Relaxed point defects in KGe3P3 (Pmc21)

Each is one defect in a periodic cell, named by the atoms that it adds and removes. Nearby atoms may have rearranged, and its site needn't be the most stable one. Unless it was free, the lattice is the bulk crystal's, which may come from another functional.

Ge in place of one P atom (Ge25K8P23, charge +3, atomic moments summing to 1.1 μB), relaxed in r2SCAN:
56
Lattice="7.3033 9.19 0 7.3033 -9.19 0 7.3033 0 -10.7284" pbc="T T T"
K 14.546 0.723 -10.451
K 18.327 0.738 -10.478
Ge 16.437 3.61 -10.523
Ge 12.788 -3.208 -9.879
Ge 16.432 -3.203 -9.91
Ge 12.778 5.982 -9.876
Ge 16.434 5.98 -9.77
P 14.624 -2.636 -8.529
P 18.243 -2.643 -8.527
P 10.995 -2.539 -8.498
P 14.571 6.655 -8.498
Ge 7.335 2.414 -7.672
Ge 10.929 2.415 -7.673
Ge 10.946 -6.58 -7.585
Ge 14.62 2.612 -7.586
Ge 14.614 -4.371 -6.917
Ge 10.948 4.819 -6.911
Ge 14.593 4.98 -6.852
Ge 10.971 -4.212 -6.85
P 12.774 -7.469 -6.338
P 9.132 1.693 -6.274
P 12.793 1.721 -6.339
P 16.434 1.745 -6.345
P 9.128 5.366 -5.478
P 12.826 -3.791 -5.448
P 9.13 -3.74 -5.439
P 12.739 5.397 -5.446
K 10.97 8.294 -5.35
K 14.603 -0.894 -5.338
K 7.298 -0.827 -5.325
K 10.96 -0.828 -5.336
Ge 12.775 -5.967 -4.539
Ge 9.133 -5.926 -4.545
Ge 9.131 3.201 -4.507
Ge 12.787 3.221 -4.539
P 10.945 -6.523 -3.188
P 7.284 2.567 -3.193
P 10.976 2.562 -3.194
P 14.621 2.671 -3.189
Ge 7.332 -2.383 -2.325
Ge 10.931 -2.381 -2.327
Ge 3.65 -2.672 -2.006
Ge 7.308 6.517 -1.996
Ge 7.332 -4.786 -1.581
Ge 10.932 -4.785 -1.584
Ge 7.293 4.094 -1.41
Ge 10.97 4.094 -1.415
P 5.49 -1.69 -0.938
P 9.129 -1.665 -0.922
P 12.774 -1.69 -0.934
P 9.13 7.49 -0.862
P 9.132 -5.347 -0.164
P 5.571 -5.381 -0.109
P 5.386 3.808 -0.107
K 7.331 -8.234 -0.032
K 3.63 0.957 -0.036

Ge in place of one P atom (Ge25K8P23, charge +2, atomic moments summing to 0.6 μB), relaxed in r2SCAN:
56
Lattice="7.3033 9.19 0 7.3033 -9.19 0 7.3033 0 -10.7284" pbc="T T T"
K 14.539 0.891 -10.697
K 18.327 0.891 -10.702
Ge 16.434 3.697 -10.665
Ge 16.434 -3.179 -9.876
Ge 12.797 -3.185 -9.849
Ge 12.77 6.008 -9.848
Ge 16.433 6.018 -9.819
P 14.624 -2.671 -8.476
P 18.244 -2.673 -8.476
P 10.983 -2.59 -8.48
P 14.582 6.601 -8.478
Ge 10.954 -6.724 -7.587
Ge 7.332 2.327 -7.611
Ge 10.93 2.326 -7.61
Ge 14.615 2.463 -7.585
Ge 14.616 -4.436 -6.91
Ge 10.961 -4.326 -6.898
Ge 10.948 4.753 -6.908
Ge 14.602 4.863 -6.898
P 12.77 -7.542 -6.274
P 12.796 1.648 -6.275
P 16.437 1.671 -6.291
P 9.13 1.629 -6.197
P 12.802 -3.859 -5.484
P 9.13 -3.818 -5.48
P 9.13 5.301 -5.473
P 12.761 5.33 -5.483
K 7.292 -0.941 -5.379
K 10.968 -0.941 -5.379
K 14.603 -0.992 -5.34
K 10.956 8.198 -5.337
Ge 9.132 -5.966 -4.523
Ge 12.774 -6.001 -4.514
Ge 9.132 3.168 -4.455
Ge 12.791 3.187 -4.514
P 7.318 -6.495 -3.145
P 10.945 -6.495 -3.145
P 7.273 2.618 -3.129
P 10.99 2.613 -3.129
Ge 7.313 -2.291 -2.27
Ge 10.954 -2.291 -2.272
Ge 3.66 -2.5 -2.116
Ge 7.297 6.692 -2.124
Ge 7.33 -4.716 -1.575
Ge 10.935 -4.716 -1.575
Ge 7.258 4.27 -1.447
Ge 11.003 4.266 -1.448
P 5.477 -1.648 -0.868
P 9.134 -1.618 -0.869
P 12.787 -1.647 -0.868
P 9.129 7.554 -0.857
P 9.132 -5.301 -0.165
P 5.573 -5.333 -0.11
P 5.387 3.859 -0.107
K 7.332 -8.189 -0.044
K 3.629 1.002 -0.046

Ge in place of one P atom (Ge25K8P23, charge +4, atomic moments summing to 0.5 μB), relaxed in r2SCAN:
56
Lattice="7.3033 9.19 0 7.3033 -9.19 0 7.3033 0 -10.7284" pbc="T T T"
Ge 16.441 3.573 -10.476
K 14.541 0.592 -10.277
K 18.335 0.625 -10.328
Ge 12.785 -3.229 -9.896
Ge 16.433 -3.225 -9.944
Ge 12.782 5.962 -9.893
Ge 16.433 5.968 -9.764
P 14.627 -2.614 -8.568
P 18.242 -2.617 -8.569
P 11 -2.503 -8.522
P 14.565 6.69 -8.522
Ge 7.334 2.487 -7.688
Ge 10.928 2.479 -7.696
Ge 10.931 -6.496 -7.594
Ge 14.628 2.7 -7.588
Ge 14.615 -4.31 -6.915
Ge 10.948 4.873 -6.915
Ge 10.97 -4.138 -6.835
Ge 14.593 5.057 -6.83
P 12.758 -7.423 -6.391
P 12.803 1.766 -6.388
P 16.432 1.79 -6.383
P 9.133 1.729 -6.312
P 9.129 5.403 -5.475
P 9.132 -3.69 -5.414
P 12.829 -3.748 -5.435
K 14.598 -0.84 -5.356
P 12.732 5.441 -5.433
K 7.29 -0.738 -5.261
K 10.967 -0.747 -5.273
K 10.964 8.349 -5.344
Ge 9.134 -5.904 -4.556
Ge 12.774 -5.948 -4.562
Ge 12.786 3.24 -4.559
Ge 9.131 3.22 -4.527
P 10.95 -6.543 -3.22
P 10.977 2.548 -3.228
P 7.281 2.552 -3.23
P 14.617 2.652 -3.221
Ge 7.314 -2.453 -2.334
Ge 10.95 -2.463 -2.325
Ge 3.641 -2.76 -1.987
Ge 7.323 6.41 -1.937
Ge 10.937 -4.851 -1.572
Ge 7.326 -4.842 -1.574
Ge 7.289 3.989 -1.374
Ge 10.973 4.011 -1.389
P 5.468 -1.723 -0.977
P 9.132 -1.692 -0.974
P 12.801 -1.716 -0.979
P 9.133 7.457 -0.901
P 9.131 -5.387 -0.157
P 5.576 -5.427 -0.083
P 5.378 3.76 -0.075
K 7.336 -8.267 -0.022
K 3.632 0.921 -0.032

P in place of one K atom (Ge24K7P25, charge +2), relaxed in r2SCAN:
56
Lattice="7.3033 9.19 0 7.3033 -9.19 0 7.3033 0 -10.7284" pbc="T T T"
K 14.612 -8.271 -10.7
P 14.61 2.631 -9.988
Ge 12.782 -3.3 -9.891
Ge 16.439 -3.302 -9.892
Ge 9.113 -3.041 -9.757
Ge 12.802 6.149 -9.758
P 14.611 -2.795 -8.525
P 11.009 -2.69 -8.464
P 18.21 -2.693 -8.463
P 14.609 6.702 -8.376
Ge 11.018 -6.859 -7.719
Ge 10.895 2.328 -7.717
Ge 7.307 2.196 -7.644
Ge 14.607 2.673 -7.503
Ge 14.609 -4.561 -6.965
Ge 10.969 -4.47 -6.924
Ge 10.947 4.718 -6.923
Ge 14.608 4.994 -6.775
P 12.785 1.665 -6.387
P 16.431 1.667 -6.39
P 12.758 -7.62 -6.249
P 9.155 1.572 -6.245
K 14.605 -1.047 -5.627
P 12.807 -3.932 -5.532
P 9.108 5.261 -5.534
P 9.196 -3.867 -5.422
P 12.718 5.322 -5.421
K 11.02 -0.999 -5.31
K 10.889 8.19 -5.309
K 7.303 -0.892 -5.209
Ge 12.791 -6.052 -4.536
Ge 9.114 -6.05 -4.528
Ge 9.124 3.143 -4.534
Ge 12.799 3.139 -4.527
P 10.963 -6.646 -3.175
P 10.951 2.546 -3.174
P 14.608 2.555 -3.16
P 7.307 2.699 -3.113
Ge 7.307 -2.527 -2.31
Ge 7.307 7.094 -2.27
Ge 3.618 -2.511 -2.203
Ge 10.996 -2.513 -2.205
Ge 7.306 4.62 -1.738
Ge 10.908 -4.956 -1.524
Ge 7.305 -4.903 -1.544
Ge 11.004 4.235 -1.521
P 5.498 -1.819 -0.93
P 9.117 -1.823 -0.931
P 1.862 -1.608 -0.822
P 12.751 -1.607 -0.823
P 5.481 -5.483 -0.088
P 9.13 -5.485 -0.089
P 5.681 4.015 -0.076
P 8.931 4.016 -0.076
K 4.128 0.884 -0.039
K 10.48 0.884 -0.041

P in place of one K atom (Ge24K7P25, charge -2), loosely relaxed in r2SCAN:
56
Lattice="7.3033 9.19 0 7.3033 -9.19 0 7.3033 0 -10.7284" pbc="T T T"
K 15.64 0.985 -10.301
Ge 12.831 -3.217 -9.806
Ge 16.512 -3.244 -9.821
Ge 9.163 -3.06 -9.825
Ge 12.832 6.081 -9.835
P 14.68 -2.756 -8.439
P 11 -2.682 -8.43
P 11.01 6.46 -8.412
P 14.636 6.517 -8.397
Ge 10.944 -6.997 -7.664
Ge 7.356 2.201 -7.573
Ge 10.992 2.176 -7.56
Ge 14.584 2.217 -7.503
Ge 10.948 -4.529 -6.981
Ge 14.654 -4.547 -6.927
Ge 11.008 4.643 -6.921
Ge 14.619 4.681 -6.907
P 12.782 -7.584 -6.213
P 9.169 1.569 -6.127
P 12.79 1.575 -6.077
P 16.455 1.593 -6.138
P 12.781 -3.908 -5.601
P 9.152 -3.925 -5.523
P 12.805 5.25 -5.479
P 9.176 5.254 -5.524
K 10.958 -1.066 -5.357
K 14.645 -1.082 -5.418
K 11.033 8.158 -5.337
K 7.302 -0.977 -5.212
Ge 12.773 -5.98 -4.518
Ge 9.161 -6.007 -4.44
Ge 9.203 3.17 -4.439
Ge 12.798 3.167 -4.391
P 10.991 -6.484 -3.076
P 7.287 2.799 -3.104
P 7.343 -6.494 -3.041
P 10.99 2.693 -2.994
P 6.988 0.893 -2.462
Ge 7.387 -2.331 -2.159
Ge 11.025 -2.275 -2.198
Ge 3.743 -2.22 -2.151
Ge 7.346 7.03 -2.178
Ge 11.026 -4.71 -1.515
Ge 11.004 4.512 -1.488
Ge 7.357 4.586 -1.512
Ge 7.349 -4.746 -1.446
P 9.224 -1.691 -0.786
P 1.891 -1.483 -0.786
P 12.795 -1.529 -0.793
P 5.589 -1.635 -0.729
P 9.221 -5.372 -0.086
P 5.485 -5.34 -0.062
K 4.058 1.068 -0.146
P 5.571 3.958 -0.091
P 9.165 4.019 -0.094
K 7.139 -8.139 -0.012

P in place of one K atom (Ge24K7P25, charge +1, atomic moments summing to 0.5 μB), relaxed in r2SCAN:
56
Lattice="7.3033 9.19 0 7.3033 -9.19 0 7.3033 0 -10.7284" pbc="T T T"
Ge 12.788 -3.277 -9.889
Ge 16.43 -3.275 -9.888
P 14.61 2.625 -9.924
Ge 12.798 6.089 -9.783
Ge 16.419 6.088 -9.783
P 14.608 -2.791 -8.503
P 10.997 -2.709 -8.467
P 10.917 6.483 -8.465
P 14.609 6.648 -8.398
Ge 11.01 -6.893 -7.704
Ge 10.904 2.299 -7.702
Ge 7.306 2.187 -7.636
Ge 14.608 2.606 -7.482
Ge 14.609 -4.568 -6.964
Ge 10.969 -4.49 -6.932
Ge 10.948 4.702 -6.931
Ge 14.609 4.943 -6.793
P 12.782 1.642 -6.349
P 16.435 1.643 -6.349
P 12.762 -7.627 -6.234
P 9.153 1.566 -6.232
K 14.607 -1.065 -5.575
P 12.803 -3.947 -5.536
P 9.112 5.246 -5.537
P 9.191 -3.881 -5.438
K 11.012 -1.025 -5.361
P 12.724 5.307 -5.436
K 10.904 8.167 -5.358
K 7.305 -0.923 -5.248
Ge 12.79 -6.058 -4.521
Ge 9.125 -6.05 -4.519
Ge 9.127 3.136 -4.52
Ge 12.794 3.138 -4.52
P 10.958 -6.6 -3.152
P 10.959 2.589 -3.154
P 14.611 2.589 -3.15
P 7.307 2.675 -3.108
Ge 7.305 -2.442 -2.294
Ge 7.304 7.01 -2.251
Ge 3.652 -2.417 -2.232
Ge 10.96 -2.414 -2.231
Ge 7.304 4.543 -1.658
Ge 10.903 -4.857 -1.555
Ge 7.304 -4.84 -1.565
Ge 11.011 4.329 -1.557
P 5.506 -1.762 -0.896
P 9.104 -1.761 -0.896
P 12.756 -1.627 -0.822
P 9.158 7.56 -0.824
P 5.48 -5.433 -0.133
P 9.13 -5.431 -0.133
K 4.092 0.937 -0.083
K 10.518 0.938 -0.086
P 5.625 3.939 -0.051
P 8.986 3.939 -0.053
K 7.308 -8.251 -0.006

P in place of one K atom (Ge24K7P25, charge -1, atomic moments summing to 0.5 μB), loosely relaxed in r2SCAN:
56
Lattice="7.3033 9.19 0 7.3033 -9.19 0 7.3033 0 -10.7284" pbc="T T T"
K 16.196 0.99 -10.119
Ge 16.488 -3.263 -9.843
Ge 12.818 -3.178 -9.838
Ge 9.155 -3.036 -9.827
Ge 12.805 6.052 -9.82
P 14.664 -2.768 -8.452
P 10.994 -2.679 -8.432
P 10.975 6.448 -8.419
P 14.619 6.505 -8.399
Ge 10.967 -6.982 -7.624
Ge 7.343 2.188 -7.569
Ge 10.972 2.172 -7.546
Ge 14.566 2.217 -7.532
Ge 10.948 -4.521 -6.976
Ge 14.636 -4.555 -6.933
Ge 10.992 4.639 -6.923
Ge 14.619 4.675 -6.902
P 5.487 1.583 -6.175
P 16.448 1.578 -6.154
P 9.141 1.559 -6.109
P 12.78 1.56 -6.094
P 12.778 -3.916 -5.586
P 9.154 -3.94 -5.514
P 9.158 5.248 -5.528
P 12.79 5.248 -5.49
K 10.938 -1.077 -5.357
K 14.626 -1.076 -5.407
K 10.981 8.14 -5.353
K 7.286 -1.027 -5.229
Ge 12.747 -5.982 -4.519
Ge 9.22 3.177 -4.454
Ge 9.165 -6.033 -4.448
Ge 12.791 3.16 -4.412
P 7.335 -6.503 -3.058
P 10.995 -6.531 -3.078
P 7.303 2.911 -3.112
P 10.981 2.692 -3.001
P 7.17 1.012 -2.253
Ge 7.356 -2.347 -2.191
Ge 11.006 -2.288 -2.238
Ge 3.717 -2.195 -2.185
Ge 7.318 7.051 -2.193
Ge 7.331 -4.747 -1.476
Ge 11.015 -4.723 -1.547
Ge 11 4.538 -1.518
Ge 7.342 4.629 -1.473
P 9.192 -1.721 -0.829
P 5.571 -1.602 -0.783
P 12.764 -1.571 -0.788
P 1.869 -1.475 -0.802
P 9.2 -5.384 -0.126
P 5.472 -5.311 -0.074
K 4.053 1.054 -0.085
P 5.547 3.94 -0.11
P 9.169 4.052 -0.102
K 7.109 -8.152 0

P in place of one Ge atom (Ge23K8P25, charge -1), loosely relaxed in r2SCAN:
56
Lattice="7.3033 9.19 0 7.3033 -9.19 0 7.3033 0 -10.7284" pbc="T T T"
K 10.946 1.112 -10.72
Ge 12.764 -3.107 -9.889
Ge 16.421 6.044 -9.869
Ge 12.772 6.06 -9.867
Ge 16.416 -3.142 -9.84
P 10.94 -2.739 -8.46
P 14.573 -2.736 -8.455
P 10.951 6.432 -8.439
P 14.6 6.437 -8.449
Ge 10.944 -7.047 -7.596
Ge 14.596 2.134 -7.603
Ge 7.38 2.123 -7.449
Ge 10.854 2.126 -7.432
Ge 10.941 -4.578 -6.983
Ge 14.594 -4.578 -6.986
Ge 14.591 4.6 -6.97
Ge 10.927 4.607 -6.948
P 16.422 1.562 -6.151
P 5.456 1.539 -6.14
P 12.784 1.533 -6.14
P 9.11 1.75 -5.811
P 9.087 5.292 -5.662
P 9.118 -3.957 -5.6
P 12.766 -3.986 -5.574
K 14.603 -1.106 -5.467
P 12.767 5.188 -5.548
K 10.929 8.077 -5.477
K 7.306 -1.09 -5.443
K 10.923 -1.08 -5.433
Ge 12.761 -6.049 -4.474
Ge 9.123 -6.018 -4.45
Ge 12.782 3.112 -4.45
P 9.132 3.38 -4.266
P 7.285 -6.48 -3.063
P 10.968 -6.465 -3.07
P 7.25 2.719 -3.098
P 11.059 2.617 -3.024
Ge 3.619 -2.204 -2.274
Ge 7.305 -2.18 -2.238
Ge 10.938 -2.167 -2.234
Ge 7.298 7.023 -2.246
Ge 7.287 -4.64 -1.589
Ge 10.95 -4.629 -1.593
Ge 10.969 4.513 -1.617
Ge 7.28 4.556 -1.616
P 5.446 -1.528 -0.865
P 1.821 -1.547 -0.825
P 9.119 -1.548 -0.8
P 12.773 -1.529 -0.822
P 5.47 -5.215 -0.171
P 9.12 -5.227 -0.187
P 5.47 3.969 -0.19
P 9.116 3.96 -0.219
K 7.29 1.108 -0.134
K 10.945 1.097 -0.079
K 7.279 -8.076 -0.014

P in place of one Ge atom (Ge23K8P25, charge -3), loosely relaxed in r2SCAN:
56
Lattice="7.3033 9.19 0 7.3033 -9.19 0 7.3033 0 -10.7284" pbc="T T T"
Ge 12.771 -3.155 -9.912
Ge 12.789 6.035 -9.912
Ge 16.431 6.032 -9.91
Ge 16.43 -3.133 -9.818
P 10.945 -2.732 -8.492
P 14.553 -2.728 -8.462
P 11.005 6.462 -8.464
P 14.615 6.457 -8.492
Ge 11.005 -6.996 -7.561
Ge 14.554 2.194 -7.555
Ge 7.368 2.21 -7.377
Ge 10.881 2.208 -7.381
Ge 10.988 -4.539 -6.958
Ge 14.57 4.651 -6.955
Ge 14.641 -4.493 -6.897
Ge 10.918 4.697 -6.9
P 16.433 1.604 -6.178
P 12.778 1.639 -6.05
P 5.471 1.638 -6.049
P 9.128 1.691 -5.815
P 9.13 5.635 -5.791
P 9.127 -3.941 -5.593
P 12.78 -3.9 -5.567
P 12.777 5.292 -5.567
K 7.292 -1.055 -5.464
K 10.961 -1.058 -5.469
K 14.579 -1.012 -5.504
K 10.977 8.176 -5.51
Ge 9.128 -6.011 -4.468
Ge 12.805 -5.962 -4.317
Ge 12.747 3.23 -4.318
P 9.126 3.16 -4.138
P 7.373 -6.493 -3.071
P 10.878 -6.497 -3.067
P 7.376 2.502 -3.019
P 10.877 2.502 -3.019
Ge 3.629 -2.3 -2.356
Ge 7.317 6.888 -2.361
Ge 7.31 -2.226 -2.279
Ge 10.943 -2.224 -2.275
Ge 7.323 -4.678 -1.586
Ge 10.932 -4.679 -1.586
Ge 7.323 4.417 -1.629
Ge 10.933 4.417 -1.629
P 5.433 -1.602 -0.914
P 12.822 -1.6 -0.914
P 9.124 7.581 -0.932
P 9.124 -1.579 -0.83
P 5.474 -5.265 -0.217
P 9.128 -5.228 -0.153
P 5.476 3.925 -0.218
P 9.129 3.912 -0.172
K 7.323 -8.102 -0.006
K 7.299 1.03 -0.035
K 10.966 1.028 -0.039
K 3.633 1.082 -0.013

P in place of one Ge atom (Ge23K8P25, charge -5), loosely relaxed in r2SCAN:
56
Lattice="7.3033 9.19 0 7.3033 -9.19 0 7.3033 0 -10.7284" pbc="T T T"
K 14.618 0.763 -10.316
Ge 12.735 -3.163 -9.891
Ge 16.437 -3.156 -9.87
Ge 12.774 6.068 -9.883
Ge 16.421 6.111 -9.934
P 10.915 -2.686 -8.492
P 14.583 -2.724 -8.509
P 10.964 6.472 -8.46
P 14.606 6.486 -8.472
Ge 11.018 -7.021 -7.547
Ge 7.299 2.171 -7.511
Ge 10.891 2.179 -7.366
Ge 14.582 2.214 -7.443
Ge 10.988 -4.524 -6.989
Ge 14.568 -4.522 -6.96
Ge 10.954 4.659 -6.913
Ge 14.613 4.682 -6.928
P 16.472 1.625 -6.106
P 5.496 1.663 -6.032
P 12.785 1.667 -5.975
P 9.017 1.815 -5.891
P 12.743 -3.799 -5.692
P 9.165 -3.923 -5.591
P 9.112 5.249 -5.622
P 12.802 5.322 -5.59
K 14.615 -1.092 -5.514
K 10.922 -1.009 -5.511
K 10.97 8.14 -5.511
K 7.311 -0.984 -5.419
Ge 9.276 -5.977 -4.391
P 8.553 3.386 -4.351
Ge 12.745 3.312 -4.298
Ge 5.945 3.259 -4.241
P 10.707 2.913 -3.334
P 11.09 -6.505 -3.108
P 7.398 -6.428 -3.114
P 7.285 2.031 -2.47
Ge 7.259 6.694 -2.379
Ge 10.958 -2.293 -2.299
Ge 3.628 -2.206 -2.307
Ge 7.293 -2.189 -2.251
Ge 10.877 4.529 -1.676
Ge 7.316 -4.655 -1.601
Ge 10.984 -4.748 -1.587
Ge 7.28 4.168 -1.533
P 12.817 -1.626 -0.954
P 9.03 7.613 -0.993
P 9.157 -1.584 -0.858
P 5.438 -1.56 -0.846
K 10.841 1.166 -0.566
P 5.423 -5.246 -0.291
P 9.126 -5.253 -0.183
K 3.67 1.114 -0.218
K 7.259 -8.084 -0.05
P 5.431 3.921 -0.064
P 9.169 3.966 -0.109

P in place of one Ge atom (Ge23K8P25, charge -2, atomic moments summing to 0.4 μB), loosely relaxed in r2SCAN:
56
Lattice="7.3033 9.19 0 7.3033 -9.19 0 7.3033 0 -10.7284" pbc="T T T"
K 10.941 1.082 -10.721
Ge 12.777 -3.146 -9.897
Ge 12.784 6.043 -9.901
Ge 16.432 6.023 -9.881
Ge 16.434 -3.132 -9.814
P 10.95 -2.739 -8.478
P 14.563 -2.712 -8.46
P 11 6.479 -8.461
P 14.61 6.451 -8.481
Ge 10.979 -6.998 -7.571
Ge 14.573 2.19 -7.574
Ge 7.37 2.229 -7.439
Ge 10.88 2.229 -7.435
Ge 10.975 -4.544 -6.946
Ge 14.648 -4.489 -6.918
Ge 14.581 4.646 -6.948
Ge 10.909 4.702 -6.92
P 16.427 1.591 -6.166
P 5.483 1.6 -6.114
P 12.769 1.598 -6.112
P 9.126 1.687 -5.867
P 9.128 5.568 -5.76
P 9.127 -3.947 -5.572
P 12.787 -3.934 -5.54
K 7.312 -1.056 -5.47
K 10.949 -1.059 -5.47
K 14.591 -1.031 -5.487
P 12.77 5.255 -5.542
K 10.971 8.156 -5.492
Ge 9.125 -6.016 -4.457
Ge 12.809 -6.018 -4.393
Ge 12.747 3.173 -4.395
P 9.127 3.172 -4.166
P 7.328 -6.481 -3.08
P 10.922 -6.481 -3.08
P 7.307 2.529 -3.013
P 10.948 2.531 -3.013
Ge 3.636 -2.264 -2.326
Ge 7.314 -2.213 -2.261
Ge 10.941 -2.222 -2.264
Ge 7.323 6.927 -2.327
Ge 7.313 -4.666 -1.582
Ge 10.942 -4.669 -1.578
Ge 7.31 4.453 -1.624
Ge 10.945 4.453 -1.621
P 5.445 -1.587 -0.888
P 12.813 -1.59 -0.895
P 9.13 7.581 -0.885
P 9.13 -1.58 -0.818
P 5.471 -5.254 -0.197
P 9.125 -5.227 -0.151
P 5.484 3.933 -0.198
P 9.126 3.919 -0.182
K 7.3 -8.113 -0.002
K 7.3 1.038 -0.033
K 10.946 1.037 -0.027

P in place of one Ge atom (Ge59K20P61, charge +1), relaxed in r2SCAN:
140
Lattice="-7.3033 9.19 10.7284 -7.3033 9.19 -10.7284 -10.9549 -9.19 10.7284" pbc="T T T"
P -9.054 10.799 -6.157
P -9.132 5.21 -5.537
P -5.478 5.21 -5.534
K -7.302 8.038 -5.411
K -10.936 8.068 -5.433
P -14.605 2.733 -3.062
P -10.956 2.735 -3.057
P -7.303 2.734 -3.055
P -3.65 2.734 -3.059
P -10.959 11.93 -3.049
Ge -14.608 7.034 -2.215
Ge -10.954 7.042 -2.22
Ge -7.305 7.042 -2.213
Ge -14.603 4.573 -1.583
Ge -10.954 4.583 -1.581
Ge -7.306 4.581 -1.58
Ge -3.656 4.576 -1.582
Ge -10.953 13.784 -1.565
P -12.781 7.659 -0.789
P -9.131 7.662 -0.785
P -16.43 3.961 -0.174
P -12.779 3.981 -0.167
P -9.13 3.983 -0.167
P -5.48 3.982 -0.167
P -12.785 13.174 -0.172
K -14.586 1.109 -0.116
K -10.946 1.109 -0.069
K -7.306 1.11 -0.069
K -3.672 1.105 -0.12
K -14.61 10.299 -0.065
K -10.959 10.296 -0.043
Ge -16.417 6.038 0.884
Ge -12.776 6.064 0.893
Ge -9.132 6.064 0.896
Ge -5.485 6.063 0.894
Ge -12.782 15.252 0.9
P -18.258 6.42 2.287
P -14.608 6.473 2.3
P -10.957 6.462 2.307
P -7.305 6.462 2.306
P -14.611 15.646 2.304
Ge -7.292 2.148 3.138
Ge -14.637 2.196 3.107
Ge -10.97 2.151 3.136
Ge -3.623 2.191 3.106
Ge -18.259 11.34 3.143
Ge -14.604 11.342 3.143
Ge -10.951 11.346 3.148
P -18.258 2.308 3.409
Ge -14.597 4.638 3.776
Ge -10.955 4.612 3.777
Ge -7.305 4.612 3.775
Ge -18.259 13.797 3.78
Ge -14.608 13.8 3.784
Ge -18.26 4.69 3.857
P -12.832 1.544 4.568
P -9.132 1.532 4.576
P -5.428 1.542 4.568
P -16.508 1.611 4.571
P -16.43 10.733 4.578
P -12.778 10.732 4.578
P -9.129 10.732 4.584
P -12.781 -3.976 5.205
P -9.133 -3.979 5.207
P -5.474 -3.975 5.193
P -20.105 5.226 5.211
P -16.417 5.228 5.213
P -12.781 5.221 5.192
P -9.129 5.209 5.188
P -5.479 5.218 5.191
K -14.626 -1.118 5.306
K -10.963 -1.104 5.307
K -7.299 -1.106 5.311
K -18.258 8.135 5.329
K -14.594 8.119 5.318
K -10.95 8.096 5.31
K -7.313 8.096 5.312
Ge -12.789 3.141 6.254
Ge -9.129 3.133 6.255
Ge -5.472 3.139 6.255
Ge -20.08 3.172 6.313
Ge -16.44 3.173 6.314
Ge -20.082 12.328 6.261
Ge -16.432 12.325 6.265
Ge -12.78 12.324 6.264
P -10.956 -6.487 7.696
P -14.605 2.734 7.677
P -10.962 2.74 7.66
P -7.298 2.74 7.662
P -18.26 2.751 7.708
Ge -14.607 -2.151 8.515
Ge -10.955 -2.167 8.506
Ge -18.258 7.045 8.52
Ge -14.612 7.043 8.511
Ge -21.911 7.055 8.521
Ge -10.952 7.052 8.516
Ge -7.302 7.062 8.517
Ge -10.956 -4.625 9.148
Ge -10.957 4.589 9.143
Ge -7.301 4.594 9.14
Ge -18.259 4.601 9.184
Ge -14.613 4.588 9.161
P -16.433 -1.529 9.944
P -12.774 -1.545 9.945
P -9.137 -1.546 9.943
P -16.431 7.658 9.95
P -12.786 7.654 9.944
P -23.739 7.672 9.957
P -20.082 7.659 9.954
P -9.125 7.673 9.953
P -9.127 3.984 10.547
P -12.785 -5.229 10.556
P -20.088 3.985 10.577
P -16.432 3.983 10.578
P -12.78 3.98 10.556
K -18.256 1.102 10.702
K -14.598 1.103 10.685
K -10.951 1.113 10.659
K -10.952 -8.086 10.95
Ge -12.797 -3.152 11.614
Ge -20.087 6.067 11.642
Ge -16.433 6.068 11.64
Ge -12.785 6.06 11.629
Ge -9.131 6.061 11.62
P -14.608 -2.717 13.029
P -21.916 6.46 13.045
P -18.259 6.464 13.047
P -14.605 6.458 13.045
P -10.954 6.454 13.032
Ge -18.26 2.161 13.881
Ge -14.61 2.158 13.878
Ge -14.621 -4.557 14.501
Ge -21.907 4.61 14.519
Ge -18.26 4.615 14.522
Ge -14.611 4.612 14.523
P -16.436 1.542 15.311
P -12.782 1.542 15.307
K -14.623 -1.073 16.049
Ge -20.072 3.132 17.001
Ge -16.444 3.129 17.001
